Relaxed structures: P63mc CdSe(11-20) on P63mc MgTe(10-10)

2 cells of CdSe(11-20) on 3 of MgTe(10-10), with [1-100] along [0001]; the film is strained by −0.8% and −3.1% in the plane and +2.2% along its normal. The learned potential PET-MAD placed the film on the substrate, for up to three pairs of terminations. DFT then relaxed up to 6 Å on each side of the interface, with the rest of the substrate held and the rest of the film rigid, and the same atoms of each slab alone.

The interface (44 Cd, 30 Mg, 44 Se and 30 Te atoms), relaxed in r2SCAN+rVV10:
148
Lattice="0 7.4361 0 -13.6631 0 0 0 0 56" pbc="T T F"
Te -9.111 4.424 7.107
Te -4.556 4.424 7.107
Te -0.002 4.424 7.107
Mg -13.662 6.939 7.966
Mg -9.107 6.939 7.966
Mg -4.553 6.939 7.966
Mg -11.387 3.749 8.53
Mg -6.833 3.749 8.53
Mg -2.278 3.749 8.53
Te -11.383 0.881 8.664
Te -6.829 0.881 8.664
Te -2.275 0.881 8.664
Te -11.386 4.636 11.234
Te -6.832 4.636 11.234
Te -2.277 4.636 11.234
Mg -11.387 7.42 11.325
Mg -6.833 7.42 11.325
Mg -2.279 7.42 11.325
Te -9.109 0.947 12.579
Te -4.554 0.947 12.579
Te 0 0.947 12.579
Mg -9.109 3.738 12.579
Mg -4.554 3.738 12.579
Mg 0 3.738 12.579
Mg -9.109 0.02 15.208
Mg -4.554 0.02 15.208
Mg 0 0.02 15.208
Te -9.109 4.665 15.208
Te -4.554 4.665 15.208
Te 0 4.665 15.208
Te -11.386 0.947 16.523
Te -6.832 0.947 16.523
Te -2.277 0.947 16.523
Mg -11.386 3.738 16.523
Mg -6.832 3.738 16.523
Mg -2.277 3.738 16.523
Mg -11.386 0.02 19.153
Mg -6.832 0.02 19.153
Mg -2.277 0.02 19.153
Te -11.386 4.665 19.153
Te -6.832 4.665 19.153
Te -2.277 4.665 19.153
Te -9.096 0.984 20.437
Te -4.564 1.009 20.423
Mg -9.107 3.747 20.377
Mg -4.555 3.779 20.419
Mg -0.006 3.639 20.507
Te -13.652 0.816 20.607
Te -9.299 4.877 22.889
Te -4.476 4.934 22.935
Mg -9.008 0.28 23.107
Mg -4.646 0.312 23.106
Te -0.041 4.331 23.253
Mg -13.636 7.147 23.28
Mg -6.901 4.284 24.009
Mg -11.229 3.397 24.309
Mg -2.531 3.542 24.437
Te -2.312 0.784 24.47
Te -6.812 1.52 24.473
Te -11.29 0.618 24.589
Se -7.23 5.753 26.341
Cd -9.859 6.382 26.515
Se -0.193 6.129 26.635
Se -10.567 3.823 26.747
Se -3.708 3.956 26.709
Cd -2.774 6.493 26.747
Cd -6.303 3.281 26.836
Cd -13.058 3.879 27.441
Cd -6.462 6.97 28.566
Cd -3.045 2.554 28.808
Cd -13.113 7.23 28.846
Se -3.875 0.04 28.883
Cd -9.751 2.457 28.86
Se -10.498 7.381 28.89
Se -7.153 2.111 28.961
Se -0.435 2.234 29.055
Se -7.119 6.041 30.992
Cd -3.009 6.15 30.989
Cd -6.378 3.526 31.06
Cd -13.227 3.614 31.128
Se -10.597 3.603 31.078
Se -3.757 3.63 31.101
Cd -9.739 6.092 31.059
Se -0.371 6.1 31.054
Cd -9.823 2.326 33.263
Cd -2.992 2.326 33.263
Se -7.193 2.352 33.262
Se -0.361 2.352 33.262
Cd -13.24 7.277 33.262
Se -10.61 7.252 33.263
Cd -6.408 7.277 33.262
Se -3.778 7.252 33.263
Se -10.61 3.533 35.474
Se -3.778 3.533 35.474
Cd -13.24 3.559 35.473
Cd -6.408 3.559 35.473
Cd -9.823 6.044 35.474
Cd -2.992 6.044 35.474
Se -7.193 6.07 35.473
Se -0.361 6.07 35.473
Cd -9.823 2.326 37.686
Cd -2.992 2.326 37.686
Se -7.193 2.352 37.684
Se -0.361 2.352 37.684
Cd -13.24 7.277 37.684
Se -10.61 7.252 37.685
Cd -6.408 7.277 37.684
Se -3.778 7.252 37.685
Se -10.61 3.533 39.896
Se -3.778 3.533 39.896
Cd -13.24 3.559 39.895
Cd -6.408 3.559 39.895
Cd -9.823 6.044 39.897
Cd -2.992 6.044 39.897
Se -7.193 6.07 39.895
Se -0.361 6.07 39.895
Cd -9.823 2.326 42.108
Cd -2.992 2.326 42.108
Se -7.193 2.352 42.106
Se -0.361 2.352 42.106
Cd -13.24 7.277 42.106
Se -10.61 7.252 42.107
Cd -6.408 7.277 42.106
Se -3.778 7.252 42.107
Se -10.58 3.498 44.348
Se -3.748 3.498 44.348
Cd -13.211 3.592 44.266
Cd -6.38 3.592 44.266
Cd -9.793 6.008 44.264
Cd -2.962 6.008 44.264
Se -7.163 6.104 44.346
Se -0.331 6.104 44.346
Se -7.166 2.397 46.481
Se -0.335 2.397 46.481
Se -10.582 7.203 46.477
Se -3.751 7.203 46.477
Cd -9.819 2.299 46.61
Cd -2.988 2.299 46.61
Cd -13.236 7.301 46.609
Cd -6.404 7.301 46.609
Cd -12.878 4.009 48.203
Cd -6.047 4.009 48.203
Cd -9.461 5.586 48.194
Cd -2.63 5.586 48.194
Se -10.503 3.351 48.903
Se -3.671 3.351 48.903
Se -7.085 6.246 48.902
Se -0.254 6.246 48.902

The strained slab of P63mc CdSe(11-20) alone (44 Cd and 44 Se atoms), relaxed in r2SCAN+rVV10:
88
Lattice="0 7.4361 0 -13.6631 0 0 0 0 35.84" pbc="T T F"
Se -10.516 3.353 6.703
Se -3.683 3.353 6.703
Se -7.099 6.246 6.702
Se -0.268 6.244 6.703
Cd -12.891 4.01 7.402
Cd -6.059 4.013 7.402
Cd -9.472 5.586 7.41
Cd -2.642 5.588 7.41
Cd -9.835 2.3 8.995
Cd -3.002 2.3 8.995
Cd -13.25 7.301 8.996
Cd -6.42 7.303 8.995
Se -7.182 2.398 9.123
Se -0.35 2.397 9.125
Se -10.598 7.204 9.128
Se -3.767 7.204 9.127
Se -10.593 3.498 11.259
Se -3.762 3.498 11.259
Cd -13.225 3.593 11.338
Cd -6.394 3.593 11.338
Cd -9.807 6.008 11.342
Cd -2.977 6.008 11.341
Se -7.177 6.106 11.259
Se -0.346 6.105 11.259
Cd -9.837 2.327 13.499
Cd -3.006 2.327 13.499
Se -7.207 2.353 13.497
Se -0.375 2.353 13.497
Cd -13.254 7.278 13.497
Se -10.624 7.252 13.498
Cd -6.422 7.278 13.497
Se -3.792 7.252 13.498
Se -10.624 3.534 15.709
Se -3.792 3.534 15.709
Cd -13.254 3.56 15.708
Cd -6.422 3.56 15.708
Cd -9.837 6.045 15.71
Cd -3.006 6.045 15.71
Se -7.207 6.071 15.708
Se -0.375 6.071 15.708
Cd -9.837 2.327 17.921
Cd -3.006 2.327 17.921
Se -7.207 2.353 17.919
Se -0.375 2.353 17.919
Cd -13.254 7.278 17.919
Se -10.624 7.252 17.92
Cd -6.422 7.278 17.919
Se -3.792 7.252 17.92
Se -10.624 3.534 20.131
Se -3.792 3.534 20.131
Cd -13.254 3.56 20.131
Cd -6.422 3.56 20.131
Cd -9.837 6.045 20.132
Cd -3.006 6.045 20.132
Se -7.207 6.071 20.131
Se -0.375 6.071 20.131
Cd -9.837 2.327 22.343
Cd -3.006 2.327 22.343
Se -7.207 2.353 22.342
Se -0.375 2.353 22.342
Cd -13.254 7.278 22.342
Se -10.624 7.252 22.343
Cd -6.422 7.278 22.342
Se -3.792 7.252 22.343
Cd -13.225 3.592 24.501
Cd -6.394 3.592 24.501
Cd -9.807 6.008 24.499
Cd -2.976 6.008 24.499
Se -10.594 3.498 24.583
Se -3.762 3.498 24.583
Se -7.177 6.104 24.582
Se -0.345 6.104 24.582
Se -7.18 2.398 26.716
Se -0.349 2.398 26.716
Se -10.596 7.203 26.713
Se -3.765 7.203 26.713
Cd -9.833 2.3 26.845
Cd -3.002 2.3 26.845
Cd -13.25 7.302 26.844
Cd -6.418 7.302 26.844
Cd -12.892 4.01 28.438
Cd -6.061 4.01 28.438
Cd -9.475 5.587 28.43
Cd -2.644 5.587 28.43
Se -10.517 3.352 29.138
Se -3.685 3.352 29.138
Se -7.099 6.247 29.137
Se -0.268 6.247 29.137
